Relaxed structures from a DFT study of these cases:
- an O vacancy with added 2 F near the interface of amorphous Al2O3 on amorphous InGaZnO4
- an O vacancy near the interface of amorphous Al2O3 on amorphous InGaZnO4

They can include metastable forms and reference structures, such as a clean host or a free molecule. Learned potentials proposed many of the starting structures, and made any amorphous part.

A periodic cell (Al52F2Ga20In20O157Zn20, charge +2), relaxed in r2SCAN:
271
Lattice="11 0 0 0 11 0 0 0 25.6374" pbc="T T T"
Ga 8.238 3.706 0.343
O 7.555 9.453 0.284
O 0.266 9.929 0.324
In 2.59 3.989 0.512
O 5.649 7.107 0.532
Zn 6.9 0.216 0.714
Zn 3.5 0.52 0.688
Ga 5.686 5.268 1.071
O 8.948 5.294 1.103
In 10.935 6.127 1.124
In 3.562 7.476 1.07
O 1.414 7.666 1.122
In 9.4 9.091 1.109
O 5.917 3.21 1.163
O 3.865 5.315 1.525
O 3.094 2.203 1.659
O 9.079 2.687 1.663
Zn 0.001 2.897 1.689
O 3.321 9.86 1.702
O 0.411 0.981 1.806
Zn 1.469 9.588 1.897
O 0.917 4.505 2.189
O 5.836 0.302 2.404
O 8.784 10.613 2.503
Ga 5.786 2.135 2.592
O 9.637 7.522 2.555
O 6.407 5.569 2.859
Zn 8.442 5.808 2.952
Ga 10.364 0.299 3.13
O 4.315 7.706 3.083
Ga 2.823 2.028 3.452
O 0.381 9.713 3.533
Zn 8.851 2.871 3.562
In 4.265 9.902 3.556
O 1.048 6.734 3.753
O 7.129 2.147 3.873
O 4.578 2.727 3.895
Zn 4.907 4.732 3.875
Ga 1.32 4.89 3.991
Ga 10.707 7.968 4.007
In 7.357 10.938 4.159
O 2.923 0.412 4.287
O 9.357 4.567 4.259
Zn 2.876 7.137 4.255
In 6.031 7.325 4.31
O 1.6 3.025 4.354
O 10.088 1.475 4.523
O 6.019 9.391 4.514
O 3.181 5.212 4.615
O 7.923 6.912 5.031
O 2.951 8.84 5.138
Zn 1.588 10.193 5.053
Ga 5.711 2.466 5.493
O 6.134 4.3 5.545
O 8.747 10.078 5.503
Zn 0.137 2.945 5.683
O 10.625 8.126 5.812
O 0.83 4.913 5.937
O 6.552 0.919 5.956
In 8.303 5.012 5.964
O 5.049 6.84 6.151
In 2.784 4.094 6.429
In 9.758 0.555 6.511
O 4.147 2.393 6.612
In 8.638 8.258 6.614
O 0.804 10.759 6.743
Zn 0.272 6.541 6.763
O 9.718 2.652 7.05
In 3.851 8.295 6.952
Zn 2.755 0.943 7.051
O 1.504 2.541 7.197
Zn 5.664 5.381 7.32
O 4.127 10.393 7.322
O 9.381 6.301 7.418
O 1.722 7.692 7.623
In 6.328 10.825 7.667
O 7.416 4.429 7.782
O 7.014 8.82 7.814
Ga 0.78 9.301 7.898
O 4.01 4.547 8.106
O 8.41 0.417 8.152
In 8.068 2.541 8.529
Ga 4.39 2.695 8.57
O 10.086 9.059 8.642
O 6.059 1.88 8.666
In 0.21 3.066 8.794
Zn 8.499 5.517 9.036
O 3.3 1.163 9.101
O 4.165 8.316 9.072
O 5.924 6.114 9.211
Ga 3.843 10.224 9.232
O 1.921 9.767 9.355
O 10.902 1.143 9.554
Zn 2.218 7.636 9.594
O 9.393 3.818 9.664
In 6.292 8.16 9.665
O 5.667 10.381 9.817
O 1.64 3.92 10.031
In 9.336 10.914 10
Zn 1.612 0.543 10.076
Ga 4.604 5.266 10.178
O 8.29 7.064 10.234
Ga 9.955 7.914 10.155
O 4.495 3.403 10.391
O 0.462 6.94 10.373
Zn 6.09 1.247 10.559
O 8.04 1.492 10.595
O 3.161 6.389 10.731
Ga 2.842 3.017 11.189
O 9.727 9.367 11.33
In 1.166 5.365 11.602
O 2.153 1.409 11.674
In 9.17 2.808 11.738
O 3.405 9.327 11.788
O 5.417 5.867 11.915
Ga 4.229 7.482 11.926
O 5.918 8.426 11.947
Zn 7.517 6.283 11.967
O 5.2 1.195 12.231
O 10.912 3.708 12.278
O 8.143 4.548 12.395
Zn 5.012 10.294 12.384
O 2.814 4.256 12.545
O 10.122 1.058 12.761
Ga 0.945 1.231 13.032
Ga 9.804 8.939 13.138
O 8.32 7.727 13.231
Ga 2.307 9.089 13.286
Zn 4.374 4.912 13.376
O 0.562 8.275 13.406
O 3.288 7.313 13.47
O 0.558 5.635 13.632
Ga 5.933 2.024 13.656
O 7.79 2.182 13.73
Ga 6.714 8.424 13.777
O 1.582 10.737 13.868
O 5.885 3.846 13.951
O 6.259 10.176 14.044
Al 0.078 4.011 14.094
Al 7.769 4.055 14.056
O 1.028 2.518 14.294
O 9.508 9.921 14.643
Al 0.656 7 14.659
In 9.302 1.044 14.779
O 9.44 3.787 14.835
O 7.482 5.571 15.028
O 3.167 9.22 15.051
O 5.744 7.592 15.211
O 5.327 1.45 15.343
O 4.147 5.68 15.312
Al 3.678 7.496 15.299
Al 2.011 10.437 15.602
O 2.007 6.773 15.72
O 10.24 7.247 15.657
Al 6.181 10.919 15.652
O 3.091 3.4 15.816
Al 5.841 5.689 15.815
O 0.683 4.265 16.023
Al 8.665 6.496 16.029
Al 1.436 2.515 16.058
Al 2.473 5.047 16.07
O 7.817 0.319 16.204
Al 9.858 8.986 16.156
O 2.286 0.996 16.279
O 8.185 8.234 16.34
O 0.544 9.659 16.314
O 10.56 1.866 16.436
Al 4.611 2.751 16.393
Al 9.829 3.558 16.652
O 5.772 4.083 16.73
O 5.544 9.74 16.784
Al 6.521 8.206 16.922
O 8.097 2.807 17.232
O 8.953 5.143 17.179
O 3.98 7.647 17.29
O 6.653 6.369 17.361
Al 7.291 4.323 17.601
O 2.788 10.17 17.676
Al 7.899 1.148 17.763
O 2.521 5.197 17.849
O 4.325 1.94 17.917
Al 4.226 9.287 17.866
O 1.558 2.569 18.035
Al 1.05 9.592 18.013
Al 2.67 1.055 18.121
Al 2.751 6.862 18.334
O 10.165 9.105 18.398
O 10.351 3.513 18.475
O 1.39 7.958 18.519
O 6.495 0.528 18.645
Al 10.906 1.769 18.615
O 9.339 0.799 18.718
Al 1.18 4.278 18.666
O 6.735 8.486 18.703
O 0.899 0.178 18.801
O 0.153 5.755 18.899
Al 9.467 5.058 19.147
Al 7.201 6.777 19.139
Al 10.707 7.466 19.171
O 7.496 4.74 19.311
O 8.959 6.854 19.271
Al 5.145 1.53 19.464
Al 9.484 10.279 19.606
O 4.546 9.327 19.659
Al 6.383 9.946 19.795
O 3.34 0.915 19.876
O 3.448 6.709 19.957
O 0.441 1.874 20.406
O 1.864 4.183 20.379
O 5.972 6.367 20.369
O 6.004 2.806 20.477
O 8.008 10.153 20.495
Al 1.005 0.164 20.683
Al 6.228 4.608 20.806
Al 4.834 7.724 20.8
O 5.569 0.357 20.869
O 9.79 4.769 20.881
O 0.104 7.589 20.911
O 2.138 9.738 20.881
Al 3.795 10.53 20.93
O 10.478 10.314 21.024
Al 2.923 5.442 21.076
O 6.187 8.787 21.442
Al 1.218 2.948 21.505
O 4.372 4.613 21.732
Al 10.942 5.943 21.688
Al 1.685 8.177 21.786
Al 6.592 1.631 21.854
O 1.69 6.222 22.091
O 3.584 8.019 22.123
Al 7.581 9.612 22.128
O 8.313 2.236 22.263
Al 9.07 4.003 22.337
O 7.357 4.764 22.264
O 1 0.454 22.498
O 2.632 2.487 22.559
O 0.089 3.668 22.64
Al 10.603 10.25 22.838
O 3.862 10.921 22.755
O 6.934 0.059 23.021
Al 4.122 3.362 22.962
O 9.056 9.102 22.982
O 5.613 2.409 23.141
O 9.85 6.012 23.072
F 5.499 6.582 23.178
Al 2.452 0.839 23.316
O 0.716 8.825 23.272
Al 6.894 5.687 23.678
Al 9.37 7.521 23.779
Al 4.035 7.762 23.799
Al 5.313 10.703 23.765
Al 8.706 1.681 23.922
O 10.012 0.501 24.204
O 5.383 8.982 24.218
O 9.24 3.521 24.289
O 7.698 7.145 24.271
Al 0.042 3.859 24.37
F 3.615 6.214 24.536
O 4.058 3.408 24.738
O 2.84 8.513 24.872
O 2.112 0.541 24.973
Al 5.691 2.557 25.022
Al 1.055 8.492 25.048
O 6.68 4.617 25.074
O 5.171 0.727 25.236
O 7.483 1.886 25.214
O 0.97 5.092 25.185
Al 6.605 8.188 25.213
O 10.289 7.702 25.279
O 0.533 2.547 25.411
Al 0.429 0.739 25.557

A periodic cell (Al52F2Ga20In20O157Zn20), relaxed in r2SCAN:
271
Lattice="11 0 0 0 11 0 0 0 25.6374" pbc="T T T"
O 0.332 9.955 0.165
Ga 8.294 3.701 0.328
O 7.579 9.463 0.26
In 2.555 3.946 0.492
O 5.661 7.089 0.557
Zn 6.967 0.254 0.694
Zn 3.534 0.549 0.67
In 9.475 9.113 1.028
Ga 5.71 5.243 1.109
O 8.964 5.295 1.069
In 10.954 6.17 1.145
In 3.539 7.357 1.143
O 1.413 7.797 1.141
O 5.914 3.215 1.174
O 3.869 5.259 1.473
O 3.111 2.226 1.649
O 3.369 9.823 1.575
O 9.043 2.629 1.655
Zn 10.949 2.908 1.675
O 0.418 0.971 1.755
Zn 1.482 9.717 1.812
O 0.904 4.493 2.192
O 5.85 0.289 2.351
O 9.667 7.531 2.522
O 8.814 10.587 2.465
Ga 5.803 2.114 2.585
O 6.423 5.564 2.871
Zn 8.47 5.8 2.933
Ga 10.376 0.307 3.102
O 4.312 7.681 3.091
Ga 2.843 2.033 3.437
O 0.415 9.734 3.491
In 4.281 9.875 3.464
Zn 8.846 2.877 3.553
O 1.088 6.732 3.705
O 7.151 2.09 3.853
O 4.598 2.687 3.893
Zn 4.973 4.698 3.953
Ga 1.34 4.884 3.977
Ga 10.757 7.984 3.961
O 2.916 0.362 4.143
In 7.387 10.918 4.142
O 9.352 4.563 4.265
Zn 2.897 7.122 4.319
In 6.047 7.32 4.311
O 1.629 3.012 4.361
O 6.031 9.385 4.445
O 10.103 1.467 4.505
O 3.205 5.191 4.589
O 7.934 6.911 5.028
Zn 1.615 10.195 5.031
O 2.981 8.848 5.133
Ga 5.722 2.429 5.506
O 6.164 4.245 5.528
O 8.77 10.07 5.498
Zn 0.126 2.956 5.668
O 10.658 8.121 5.764
O 0.845 4.911 5.901
O 6.579 0.888 5.953
In 8.274 5.004 5.97
O 5.05 6.832 6.13
In 2.791 4.052 6.394
In 9.776 0.548 6.51
O 4.143 2.337 6.593
In 8.678 8.246 6.611
Zn 0.285 6.538 6.739
O 0.833 10.748 6.728
O 9.722 2.634 7.037
In 3.881 8.304 6.95
Zn 2.74 0.933 7.104
O 1.493 2.527 7.181
O 4.14 10.403 7.324
Zn 5.643 5.389 7.366
O 9.406 6.304 7.402
O 1.743 7.683 7.612
In 6.349 10.824 7.683
O 7.424 4.431 7.795
O 7.032 8.813 7.805
Ga 0.81 9.295 7.896
O 3.993 4.516 8.046
O 8.431 0.414 8.163
In 8.078 2.556 8.518
Ga 4.402 2.715 8.558
O 10.112 9.041 8.618
O 6.067 1.882 8.652
In 0.237 3.052 8.801
Zn 8.527 5.517 9.032
O 3.318 1.173 9.122
O 4.188 8.324 9.059
Ga 3.865 10.22 9.233
O 5.928 6.111 9.259
O 1.944 9.764 9.35
O 10.935 1.112 9.526
Zn 2.244 7.597 9.581
O 9.43 3.812 9.651
In 6.302 8.145 9.661
O 5.687 10.392 9.823
O 1.684 3.901 10.008
In 9.346 10.937 10.022
Zn 1.634 0.522 10.108
Ga 9.982 7.902 10.135
O 8.312 7.069 10.231
Ga 4.684 5.282 10.315
O 4.534 3.415 10.385
O 0.482 6.923 10.384
Zn 6.095 1.274 10.558
O 8.048 1.517 10.592
O 3.196 6.4 10.757
Ga 2.874 3.006 11.187
O 9.752 9.363 11.309
In 1.202 5.326 11.606
O 2.173 1.399 11.693
In 9.184 2.854 11.721
O 3.391 9.352 11.809
O 5.434 5.918 12.002
Zn 7.522 6.276 11.966
Ga 4.227 7.499 11.962
O 5.902 8.473 11.957
O 5.21 1.214 12.238
O 10.954 3.675 12.256
O 8.117 4.535 12.396
Zn 5.013 10.316 12.374
O 2.831 4.229 12.536
O 10.11 1.055 12.74
Ga 0.93 1.267 13.027
Ga 9.798 8.933 13.114
O 8.308 7.738 13.22
Ga 2.291 9.109 13.302
Zn 4.354 4.89 13.415
O 0.548 8.268 13.417
O 3.261 7.349 13.496
Ga 5.929 2.029 13.679
O 0.595 5.605 13.659
O 7.784 2.178 13.761
Ga 6.697 8.429 13.766
O 1.531 10.746 13.882
O 5.87 3.834 14.014
Al 0.054 3.987 14.043
Al 7.75 4.056 14.054
O 6.257 10.184 14.058
O 0.983 2.509 14.336
O 9.495 9.921 14.614
Al 0.651 6.985 14.659
In 9.309 1.052 14.77
O 9.439 3.807 14.84
O 7.469 5.575 15.037
O 3.122 9.235 15.089
O 5.733 7.603 15.214
O 4.126 5.693 15.335
Al 3.652 7.51 15.314
O 5.318 1.441 15.365
O 10.218 7.235 15.637
Al 1.949 10.441 15.614
O 1.984 6.779 15.749
Al 6.187 10.922 15.663
O 3.068 3.396 15.829
Al 5.826 5.683 15.816
Al 8.65 6.484 16.047
Al 1.402 2.51 16.082
O 0.669 4.255 16.126
Al 2.459 5.047 16.082
Al 9.834 8.976 16.104
O 7.829 0.3 16.215
O 2.249 0.988 16.304
Al 4.596 2.754 16.395
O 8.18 8.233 16.354
O 0.491 9.665 16.358
O 10.526 1.857 16.455
Al 9.821 3.557 16.663
O 5.742 4.092 16.764
O 5.531 9.748 16.792
Al 6.506 8.21 16.924
O 8.071 2.798 17.24
O 8.922 5.13 17.195
O 3.968 7.666 17.295
O 6.632 6.383 17.365
Al 7.271 4.311 17.616
O 2.747 10.166 17.72
Al 7.908 1.14 17.767
O 4.298 1.932 17.913
O 2.538 5.209 17.857
Al 4.204 9.307 17.862
Al 2.643 1.047 18.138
O 1.533 2.557 18.068
Al 1.004 9.585 18.065
Al 2.737 6.878 18.328
O 10.312 3.492 18.506
O 1.367 7.944 18.547
O 10.168 9.09 18.495
O 6.49 0.533 18.636
Al 1.153 4.297 18.607
Al 10.889 1.774 18.674
O 6.732 8.499 18.708
O 0.865 0.184 18.849
O 9.323 0.801 18.765
O 0.112 5.736 18.861
Al 7.184 6.784 19.139
Al 9.449 5.042 19.184
Al 10.68 7.429 19.226
O 7.44 4.741 19.328
O 8.927 6.828 19.294
Al 5.123 1.523 19.451
Al 9.487 10.279 19.648
O 4.556 9.345 19.657
Al 6.387 9.967 19.785
O 3.345 0.905 19.88
O 3.443 6.756 19.955
O 1.885 4.213 20.317
O 5.938 6.403 20.367
O 0.444 1.88 20.484
O 5.948 2.823 20.455
O 7.999 10.143 20.507
Al 0.981 0.161 20.74
Al 6.141 4.635 20.778
Al 4.823 7.772 20.79
O 5.588 0.364 20.858
O 9.743 4.716 20.922
O 2.103 9.731 20.854
Al 3.774 10.511 20.935
Al 2.927 5.465 21.038
O 0.068 7.477 20.952
O 10.453 10.327 21.084
Al 1.289 3.003 21.475
O 6.182 8.787 21.492
O 4.369 4.627 21.694
Al 1.635 8.127 21.732
Al 6.573 1.663 21.808
Al 0.011 5.794 21.784
O 1.767 6.244 22.096
O 3.591 8.156 22.089
Al 7.589 9.613 22.141
O 8.245 2.325 22.21
O 7.186 4.862 22.288
Al 8.866 4.155 22.361
O 2.681 2.45 22.486
O 1.035 0.367 22.567
O 0.384 3.948 22.629
O 3.918 10.981 22.73
Al 4.123 3.363 22.919
Al 10.612 10.189 22.886
O 6.984 0.099 23.016
O 9.047 9.076 23.006
O 5.605 2.41 23.124
O 9.779 5.947 23.092
O 0.702 8.712 23.241
Al 2.486 0.844 23.324
F 5.152 6.527 23.513
Al 6.688 5.744 23.724
Al 8.689 1.706 23.839
Al 9.326 7.478 23.783
Al 3.897 8.137 23.8
Al 5.359 10.825 23.763
O 9.98 0.521 24.147
O 9.243 3.555 24.16
O 7.592 7.18 24.201
Al 0.027 3.955 24.326
O 5.341 9.104 24.296
F 2.754 9.49 24.473
O 4.075 3.533 24.684
O 2.819 7.201 24.788
O 2.147 0.871 25.001
Al 5.717 2.652 25.012
Al 1.226 8.377 24.968
O 6.667 4.591 25.068
O 5.201 0.822 25.233
O 7.51 1.941 25.171
O 0.965 5.115 25.229
Al 6.565 8.218 25.239
O 10.284 7.668 25.262
O 0.374 2.607 25.384
Al 0.422 0.795 25.493

A periodic cell (Al52F2Ga20In20O157Zn20), relaxed in r2SCAN:
271
Lattice="11 0 0 0 11 0 0 0 25.6374" pbc="T T T"
O 0.269 9.886 0.237
Ga 8.378 3.757 0.327
O 7.591 9.42 0.284
O 5.59 7.096 0.381
In 2.581 3.814 0.54
Zn 3.538 0.499 0.659
Zn 7.033 0.215 0.755
In 3.569 7.459 1.049
Ga 5.712 5.247 1.082
O 1.421 7.709 1.082
In 9.444 9.034 1.067
O 5.769 3.167 1.152
O 9.125 5.272 1.179
In 0.043 6.106 1.181
O 3.848 5.32 1.27
O 9.074 2.613 1.621
O 3.356 9.762 1.593
O 0.393 0.927 1.741
O 3.074 2.087 1.72
Zn 10.976 2.854 1.655
Zn 1.478 9.648 1.826
O 0.991 4.39 2.189
O 5.848 0.24 2.397
O 8.789 10.575 2.461
Ga 5.786 2.078 2.578
O 9.667 7.527 2.553
O 6.424 5.553 2.835
Zn 8.505 5.796 2.983
O 4.362 7.654 3.042
Ga 10.365 0.268 3.101
Ga 2.86 1.967 3.509
Zn 8.858 2.854 3.524
O 0.421 9.701 3.49
In 4.296 9.841 3.48
O 1.085 6.678 3.635
O 7.162 2.073 3.817
O 4.61 2.664 3.91
Zn 5.029 4.671 3.975
Ga 1.374 4.835 3.972
Ga 10.775 7.946 3.97
O 2.947 0.307 4.227
Zn 2.918 7.076 4.226
In 7.385 10.897 4.151
O 9.387 4.511 4.29
In 6.061 7.298 4.32
O 1.66 2.975 4.418
O 10.113 1.442 4.494
O 3.237 5.16 4.547
O 6.035 9.357 4.494
O 7.959 6.863 5.007
Zn 1.616 10.127 5.048
O 2.976 8.769 5.104
Ga 5.732 2.406 5.512
O 6.203 4.213 5.529
O 8.789 10.045 5.492
Zn 0.115 2.96 5.673
O 10.683 8.092 5.764
O 0.876 4.912 5.888
O 6.614 0.882 5.954
In 8.301 4.961 5.987
O 5.067 6.799 6.132
In 2.802 4.026 6.38
In 9.779 0.539 6.506
O 4.152 2.311 6.589
In 8.696 8.223 6.609
O 0.839 10.731 6.725
Zn 0.308 6.519 6.759
In 3.883 8.272 6.935
O 9.709 2.631 7.025
Zn 2.738 0.917 7.088
O 1.491 2.519 7.19
O 4.14 10.377 7.302
Zn 5.655 5.38 7.389
O 9.424 6.281 7.402
O 1.754 7.676 7.614
In 6.358 10.805 7.675
O 7.427 4.431 7.814
O 7.043 8.792 7.793
Ga 0.817 9.287 7.905
O 3.998 4.498 8.025
O 8.437 0.406 8.161
In 8.079 2.549 8.523
O 6.07 1.873 8.646
Ga 4.404 2.706 8.558
O 10.111 9.022 8.594
In 0.248 3.042 8.812
Zn 8.541 5.509 9.045
O 4.195 8.315 9.048
O 3.326 1.156 9.112
Ga 3.872 10.21 9.213
O 5.924 6.104 9.277
O 1.95 9.754 9.353
O 10.952 1.094 9.51
Zn 2.253 7.593 9.582
O 9.442 3.802 9.65
In 6.305 8.14 9.656
O 5.697 10.384 9.801
O 1.694 3.898 10.012
In 9.349 10.948 10.024
Zn 1.649 0.513 10.116
Ga 9.985 7.899 10.121
O 8.315 7.069 10.226
O 4.535 3.418 10.382
Ga 4.693 5.284 10.351
O 0.483 6.917 10.367
Zn 6.098 1.264 10.554
O 8.05 1.523 10.59
O 3.2 6.409 10.768
Ga 2.881 3.008 11.198
O 9.761 9.367 11.287
In 1.203 5.327 11.599
O 2.174 1.402 11.698
In 9.181 2.862 11.733
O 3.386 9.379 11.813
O 5.434 5.939 12.021
Zn 7.524 6.296 11.974
Ga 4.222 7.521 11.968
O 5.896 8.494 11.954
O 5.209 1.232 12.233
O 10.953 3.686 12.26
O 8.112 4.549 12.386
Zn 5 10.337 12.388
O 2.84 4.239 12.536
O 10.109 1.066 12.735
Ga 0.928 1.278 13.034
Ga 9.798 8.954 13.092
O 8.303 7.767 13.208
Ga 2.289 9.143 13.313
Zn 4.349 4.908 13.435
O 0.547 8.296 13.403
O 3.258 7.381 13.501
O 0.595 5.629 13.636
Ga 5.924 2.049 13.68
O 7.782 2.196 13.75
Ga 6.692 8.456 13.762
O 1.522 10.768 13.909
O 5.87 3.852 14.011
Al 7.744 4.079 14.048
Al 0.061 4.013 14.053
O 6.256 10.213 14.054
O 0.984 2.526 14.333
Al 0.653 7.005 14.636
O 9.485 9.955 14.581
In 9.309 1.087 14.774
O 9.432 3.826 14.83
O 7.462 5.607 15.02
O 3.12 9.265 15.098
O 5.738 7.635 15.214
O 4.128 5.725 15.335
Al 3.65 7.54 15.316
O 5.317 1.471 15.374
O 10.206 7.26 15.594
O 1.978 6.808 15.737
Al 1.946 10.463 15.652
Al 6.189 10.953 15.659
O 3.074 3.428 15.828
Al 5.828 5.716 15.82
Al 8.643 6.513 16.036
Al 9.831 8.999 16.046
Al 1.407 2.546 16.079
O 0.667 4.293 16.078
Al 2.454 5.078 16.075
O 7.829 0.329 16.219
O 2.249 1.025 16.31
Al 4.593 2.78 16.416
O 8.19 8.269 16.357
O 0.462 9.692 16.379
O 10.527 1.898 16.46
Al 9.809 3.597 16.655
O 5.741 4.126 16.77
O 5.533 9.78 16.784
Al 6.512 8.246 16.928
O 8.065 2.827 17.229
O 8.915 5.166 17.18
O 3.962 7.699 17.28
O 6.642 6.418 17.358
Al 7.275 4.34 17.621
O 2.721 10.191 17.698
Al 7.891 1.173 17.774
O 2.52 5.246 17.847
Al 4.19 9.349 17.834
O 4.29 1.964 17.941
O 1.533 2.615 18.054
Al 0.982 9.616 18.097
Al 2.626 1.084 18.152
Al 2.734 6.912 18.319
O 10.306 3.543 18.486
Al 10.88 1.828 18.642
Al 1.139 4.344 18.614
O 1.371 7.974 18.565
O 10.194 9.13 18.585
O 6.476 0.564 18.652
O 6.729 8.526 18.71
O 0.861 0.249 18.831
O 9.318 0.852 18.758
O 0.099 5.781 18.864
Al 7.199 6.812 19.136
Al 9.447 5.071 19.214
O 7.459 4.767 19.329
O 8.933 6.861 19.323
Al 10.682 7.464 19.268
Al 5.106 1.542 19.491
O 4.547 9.392 19.615
Al 9.493 10.349 19.665
Al 6.379 10.008 19.792
O 3.326 0.911 19.901
O 3.472 6.781 19.929
O 1.845 4.298 20.321
O 0.443 1.97 20.445
O 5.96 6.427 20.351
O 6.004 2.827 20.462
O 8 10.198 20.494
Al 0.976 0.266 20.731
Al 4.857 7.812 20.695
Al 6.136 4.654 20.792
O 2.021 9.795 20.817
O 5.566 0.387 20.9
O 9.761 4.729 20.944
Al 2.958 5.492 21.017
O 0.085 7.49 21.001
Al 3.727 10.479 20.962
O 10.437 10.445 21.11
O 6.196 8.841 21.438
Al 1.321 3.042 21.466
O 4.374 4.582 21.577
Al 1.632 8.208 21.729
Al 6.612 1.703 21.811
Al 0.067 5.789 21.811
O 3.599 8.368 21.932
O 1.853 6.329 22.127
Al 7.616 9.636 22.119
O 8.265 2.389 22.259
O 7.153 4.873 22.341
Al 8.861 4.239 22.409
O 1.046 0.534 22.546
O 2.73 2.537 22.46
O 0.462 4.015 22.64
O 3.866 10.953 22.796
Al 10.632 10.284 22.882
O 7.062 0.143 22.995
Al 4.177 3.448 23.025
O 9.063 9.074 22.993
O 9.777 5.936 23.085
O 5.605 2.341 23.176
F 5.253 6.917 23.16
O 0.783 8.892 23.257
Al 2.508 0.973 23.354
Al 4.122 8.229 23.565
Al 5.408 10.927 23.704
Al 6.503 5.691 23.789
Al 9.251 7.45 23.759
Al 8.681 1.711 23.867
F 4.883 4.872 23.967
O 9.999 0.531 24.187
O 9.34 3.532 24.222
O 7.542 7.149 24.164
O 5.426 9.215 24.224
Al 0.131 3.917 24.336
O 2.858 8.047 24.713
O 3.848 2.903 24.769
O 2.126 0.465 24.972
Al 1.042 8.393 24.98
Al 5.646 2.444 25.087
O 7.5 1.923 25.2
O 1.056 5.107 25.225
O 10.278 7.638 25.207
Al 6.577 8.245 25.17
O 5.266 0.667 25.311
O 6.89 4.714 25.27
O 0.592 2.549 25.356
Al 0.434 0.72 25.506
